Relaxed surfaces of Co3Si (P63/mmc)

Miller indices refer to the conventional cell with roughly a = 5.0 Å, c = 4.0 Å. A slab's termination, or an adsorbate's site, needn't be the most stable one. Unless it was free, the lattice is the bulk crystal's, which may come from another functional.

A (0001) slab (12 Co and 4 Si atoms, net moment 14.8 μB), relaxed in RPBE:
16
Lattice="5.0146 0 0 -2.5073 4.3428 0 0 0 20.0593" pbc="T T F"
Si 2.507 1.448 6.948
Co 0 1.449 7.03
Co -1.253 3.618 7.03
Co 1.253 3.618 7.03
Co 1.269 0.733 9.018
Co 3.745 0.733 9.018
Si 0 2.895 9.03
Co 2.507 2.877 9.018
Si 2.507 1.448 11.029
Co 0 1.466 11.042
Co -1.238 3.61 11.042
Co 1.238 3.61 11.042
Co 1.255 0.724 13.029
Co 3.76 0.724 13.029
Co 2.507 2.894 13.029
Si 0 2.895 13.111

A (0001) slab with H added as an adsorbate (12 Co, 1 H and 4 Si atoms, net moment 14.5 μB), relaxed in RPBE with the first 8 atoms held:
17
Lattice="5.0146 0 0 -2.5073 4.3428 0 0 0 20.0593" pbc="T T F"
Si 2.507 1.448 5.698
Co 0 1.449 5.78
Co -1.253 3.618 5.78
Co 1.253 3.618 5.78
Co 1.269 0.733 7.768
Co 3.745 0.733 7.768
Si 0 2.895 7.78
Co 2.507 2.877 7.768
Si 2.507 1.448 9.784
Co 0 1.458 9.789
Co -1.245 3.614 9.789
Co 1.244 3.613 9.79
Co 1.244 0.718 11.802
Co 3.771 0.718 11.802
Si 0 2.895 11.799
Co 2.507 2.907 11.802
H 2.507 1.447 12.758

A (0001) slab with H added as an adsorbate (12 Co, 1 H and 4 Si atoms, net moment 14.4 μB), relaxed in RPBE with the first 8 atoms held:
17
Lattice="5.0146 0 0 -2.5073 4.3428 0 0 0 20.0593" pbc="T T F"
Si 2.507 1.448 5.698
Co 0 1.449 5.78
Co -1.253 3.618 5.78
Co 1.253 3.618 5.78
Co 1.269 0.733 7.768
Co 3.745 0.733 7.768
Si 0 2.895 7.78
Co 2.507 2.877 7.768
Si 2.507 1.448 9.821
Co 0 1.464 9.775
Co -1.24 3.611 9.775
Co 1.24 3.611 9.775
Co 1.269 0.733 11.792
Co 3.746 0.733 11.792
Si 0 2.895 11.817
Co 2.507 2.878 11.792
H 0 0 12.664
